Relaxed crystal structures

AlVBO4 (Pnma), relaxed in r2SCAN+U:
{"group": "Pbnm", "cell": {"a": 4.32, "b": 10.233, "c": 5.731}, "sites": [["Al", "4a", 0, 0, 0], ["V", "4c", 0.9899, 0.2693, 0.25], ["B", "4c", 0.4109, 0.0818, 0.25], ["O", "4c", 0.7424, 0.077, 0.25], ["O", "4c", 0.2553, 0.4451, 0.25], ["O", "8d", 0.2662, 0.1417, 0.0402]]}

VB2O4 (C2/c), relaxed in r2SCAN+U:
{"group": "C2/c", "cell": {"a": 9.576, "b": 5.574, "c": 4.443, "beta": 108.67}, "sites": [["V", "4e", 0.5, 0.8588, 0.25], ["B", "8f", 0.3136, 0.6072, 0.6248], ["O", "8f", 0.6481, 0.8492, 0.9797], ["O", "8f", 0.3611, 0.5872, 0.9666]]}

BeAlVO4 (Pnma), relaxed in r2SCAN+U:
{"group": "Pbnm", "cell": {"a": 4.485, "b": 9.884, "c": 5.581}, "sites": [["Al", "4a", 0, 0, 0], ["V", "4c", 0.9912, 0.269, 0.25], ["Be", "4c", 0.4277, 0.0856, 0.25], ["O", "4c", 0.776, 0.0807, 0.25], ["O", "4c", 0.2544, 0.4398, 0.25], ["O", "8d", 0.2546, 0.159, 0.0208]]}

AlVBO4 (Pnma), relaxed in r2SCAN+U:
{"group": "Pnma", "cell": {"a": 9.423, "b": 2.966, "c": 9.234}, "sites": [["Al", "4c", 0.1131, 0.25, 0.5587], ["V", "4c", 0.1075, 0.25, 0.1833], ["B", "4c", 0.1714, 0.25, 0.8643], ["O", "4c", 0.0317, 0.25, 0.8787], ["O", "4c", 0.2324, 0.25, 0.7269], ["O", "4c", 0.2593, 0.25, -0.0123], ["O", "4c", 0.0007, 0.25, 0.3883]]}

AlVBO4 (P4122), relaxed in r2SCAN+U:
{"group": "P4_122", "cell": {"a": 5.451, "c": 7.599}, "sites": [["V", "4a", 0, 0.2284, 0], ["Al", "4b", 0.5, 0.2378, 0], ["B", "4c", 0.2618, 0.2618, 0.375], ["O", "8d", 0.0333, 0.2697, 0.2709], ["O", "8d", 0.495, 0.2649, 0.249]]}

AlVBO4 (Pnma), relaxed in r2SCAN+U:
{"group": "Pnma", "cell": {"a": 9.11, "b": 3.016, "c": 9.27}, "sites": [["V", "4c", 0.1225, 0.25, 0.5676], ["Al", "4c", 0.1063, 0.25, 0.2035], ["B", "4c", 0.1566, 0.25, 0.8854], ["O", "4c", 0.0067, 0.25, 0.8649], ["O", "4c", 0.2508, 0.25, 0.7651], ["O", "4c", 0.2113, 0.25, 0.0236], ["O", "4c", 0.0193, 0.25, 0.372]]}
